Relaxed structures: Pm-3m Sc3InN(110) on P21/c LaTaO4(001)

3 cells of Sc3InN(110) on 2 of LaTaO4(001), with [1-11] along [100]; the film is strained by +2.0% and −1.2% in the plane and +0.0% along its normal. The learned potential PET-MAD placed the film on the substrate, for up to three pairs of terminations. DFT then relaxed up to 6 Å on each side of the interface, with the rest of the substrate held and the rest of the film rigid, and the same atoms of each slab alone.

The interface (12 In, 20 La, 12 N, 80 O, 36 Sc and 20 Ta atoms), relaxed in r2SCAN+rVV10:
180
Lattice="0 7.6174 0 -11.1223 0 0 0 0 44.8" pbc="T T F"
O -6.449 6.213 6.845
O -0.887 6.213 6.845
La -9.896 5.047 7.223
La -4.335 5.047 7.223
O -8.465 2.759 7.405
O -2.904 2.759 7.405
O -10.964 3.07 7.705
O -5.403 3.07 7.705
O -8.87 7.516 7.782
O -3.309 7.516 7.782
Ta -9.726 1.602 8.139
Ta -4.165 1.602 8.139
Ta -7.003 6.748 8.521
Ta -1.442 6.748 8.521
O -5.987 0.768 8.646
O -0.425 0.768 8.646
O -8.31 5.225 8.911
O -2.748 5.225 8.911
O -5.607 5.518 9.166
O -0.045 5.518 9.166
La -7.034 3.267 9.396
La -1.473 3.267 9.396
O -9.133 1.871 9.877
O -3.572 1.871 9.877
O -7.384 7.113 10.661
O -1.823 7.113 10.661
La -9.579 5.932 10.963
La -4.018 5.932 10.963
O -11.07 3.439 11.25
O -5.509 3.439 11.25
O -8.445 3.899 11.514
O -2.884 3.899 11.514
O -10.614 0.638 11.845
O -5.053 0.638 11.845
Ta -9.642 2.319 11.83
Ta -4.081 2.319 11.83
O -7.871 1.579 12.453
O -2.31 1.579 12.453
Ta -6.863 7.521 12.523
Ta -1.301 7.521 12.523
O -5.653 5.933 12.767
O -0.092 5.933 12.767
O -8.286 6.33 13.006
O -2.725 6.33 13.006
La -6.833 3.959 13.318
La -1.271 3.959 13.318
O -10.201 2.684 13.655
O -4.64 2.684 13.655
O -6.482 0.298 14.449
O -0.921 0.298 14.449
La -9.851 6.64 14.786
La -4.29 6.64 14.786
O -8.397 4.269 15.098
O -2.836 4.269 15.098
O -11.03 4.666 15.337
O -5.469 4.666 15.337
Ta -9.821 3.078 15.581
Ta -4.26 3.078 15.581
O -8.813 1.403 15.651
O -3.252 1.403 15.651
Ta -7.04 0.676 16.345
Ta -1.479 0.676 16.345
O -6.032 2.352 16.275
O -0.471 2.352 16.275
O -8.25 6.706 16.589
O -2.689 6.706 16.589
O -5.617 7.103 16.828
O -0.056 7.103 16.828
La -7.07 4.732 17.14
La -1.509 4.732 17.14
O -9.263 3.456 17.477
O -3.702 3.456 17.477
O -7.421 1.071 18.271
O -1.86 1.071 18.271
La -9.613 7.413 18.609
La -4.052 7.413 18.609
O -11.067 5.042 18.92
O -5.506 5.042 18.92
O -8.434 5.439 19.16
O -2.873 5.439 19.16
Ta -9.643 3.851 19.403
Ta -4.082 3.851 19.403
O -10.651 2.175 19.474
O -5.09 2.175 19.474
O -2.281 3.156 19.993
O -7.87 3.111 20.127
Ta -6.849 1.456 20.249
Ta -1.317 1.476 20.159
O -5.617 7.464 20.479
O -0.083 7.495 20.461
O -8.262 0.205 20.657
O -2.703 0.274 20.742
La -6.859 5.512 20.927
La -1.274 5.555 20.958
O -4.679 4.337 21.233
O -10.176 4.218 21.319
O -0.805 2.055 21.989
O -6.572 1.74 22.21
La -9.797 0.602 22.438
La -4.425 0.414 22.522
O -3.335 2.692 22.516
O -8.281 5.596 22.825
O -2.88 5.845 22.892
O -10.993 6.183 23.03
Ta -4.208 4.427 23.106
O -5.513 5.91 23.118
Ta -9.788 4.57 23.247
O -8.932 2.788 23.6
Ta -1.731 2.41 23.712
O -5.627 3.415 24.181
O -0.371 3.833 24.177
O -8.159 0.327 24.283
O -0.201 1.155 24.265
Ta -7.127 1.874 24.311
O -2.898 1.016 24.402
O -2.945 3.833 24.586
La -1.437 6.894 24.71
La -7.056 5.788 24.939
O -5.586 0.691 25.002
O -9.327 4.915 25.171
Sc -10.277 2.383 25.636
Sc -4.284 2.415 25.655
Sc -1.426 4.349 25.939
Sc -5.624 0.11 27.078
In -7.495 2.563 27.234
Sc -9.401 5.091 27.176
N -0.024 3.622 27.338
N -7.464 6.337 27.347
N -3.827 1.259 27.426
In -3.868 5.027 27.398
In -0.03 7.515 27.498
Sc -1.845 2.203 27.559
Sc -6.536 5.077 28.761
Sc -2.919 7.453 28.82
Sc -8.4 7.602 28.762
Sc -10.188 2.492 28.892
Sc -4.735 2.517 28.877
Sc -0.998 4.982 28.897
Sc -7.481 2.494 30.42
In -9.33 5.036 30.445
In -5.649 7.571 30.448
N -9.322 1.208 30.461
In -1.938 2.47 30.515
N -5.655 3.768 30.455
Sc -3.803 5.025 30.482
N -1.935 6.27 30.462
Sc -0.08 7.561 30.455
Sc -10.277 2.489 32.023
Sc -4.716 2.491 32.023
Sc -6.57 5.028 32.023
Sc -1.008 5.03 32.023
Sc -8.423 7.569 32.023
Sc -2.863 7.567 32.023
N -3.777 1.212 33.577
In -7.475 2.446 33.59
Sc -1.928 2.491 33.574
N -0.069 3.751 33.577
Sc -9.343 5.03 33.574
In -3.767 4.985 33.59
N -7.484 6.29 33.577
In -0.06 7.524 33.59
Sc -5.636 7.569 33.574
Sc -10.217 2.408 35.032
Sc -6.51 4.947 35.032
Sc -2.802 7.486 35.032
Sc -4.629 2.388 35.325
Sc -0.921 4.927 35.325
Sc -8.336 7.466 35.325
In -1.833 2.385 36.631
In -9.248 4.924 36.631
In -5.541 7.463 36.631
N -9.394 1.278 36.697
N -5.686 3.817 36.697
N -1.979 6.356 36.697
Sc -7.422 2.374 36.8
Sc -3.715 4.913 36.8
Sc -0.007 7.452 36.8
Sc -2.927 0.057 37.969
Sc -10.342 2.596 37.969
Sc -6.635 5.135 37.969

The strained slab of Pm-3m Sc3InN(110) alone (12 In, 12 N and 36 Sc atoms), relaxed in r2SCAN+rVV10:
60
Lattice="0 7.6174 0 -11.1223 0 0 0 0 25.6" pbc="T T F"
Sc -8.792 0.119 6.762
Sc -5.084 2.658 6.762
Sc -1.377 5.197 6.762
Sc -2.225 2.521 8.05
Sc -9.64 5.06 8.05
Sc -5.932 7.6 8.05
N -4.189 1.399 8.105
In -7.772 2.538 8.13
N -0.481 3.938 8.105
In -4.065 5.077 8.13
N -7.896 6.477 8.105
In -0.357 7.616 8.13
Sc -10.555 2.525 9.502
Sc -6.847 5.064 9.502
Sc -3.14 7.603 9.502
Sc -8.729 0.013 9.753
Sc -5.021 2.552 9.753
Sc -1.314 5.091 9.753
In -5.975 0.037 11.222
Sc -0.425 0.072 11.238
N -9.69 1.337 11.234
Sc -7.84 2.611 11.238
In -2.268 2.577 11.222
N -5.982 3.876 11.234
In -9.682 5.116 11.222
Sc -4.133 5.15 11.238
N -2.275 6.415 11.234
Sc -8.774 0.076 12.802
Sc -3.213 0.075 12.802
Sc -10.628 2.614 12.802
Sc -5.066 2.615 12.802
Sc -6.92 5.153 12.802
Sc -1.359 5.154 12.802
In -0.41 0.032 14.369
Sc -5.986 0.076 14.353
N -4.127 1.336 14.356
In -7.825 2.571 14.369
Sc -2.279 2.616 14.353
N -0.419 3.875 14.356
In -4.117 5.11 14.369
Sc -9.693 5.155 14.353
N -7.834 6.414 14.356
Sc -10.567 2.533 15.811
Sc -6.86 5.072 15.811
Sc -3.153 7.611 15.811
Sc -4.979 2.513 16.104
Sc -1.272 5.052 16.104
Sc -8.687 7.591 16.104
In -2.184 2.509 17.41
In -9.599 5.048 17.41
In -5.891 7.588 17.41
N -9.744 1.403 17.477
N -6.037 3.942 17.477
N -2.329 6.481 17.477
Sc -7.772 2.499 17.579
Sc -4.065 5.038 17.579
Sc -0.358 7.577 17.579
Sc -3.277 0.181 18.749
Sc -10.692 2.72 18.749
Sc -6.985 5.26 18.749
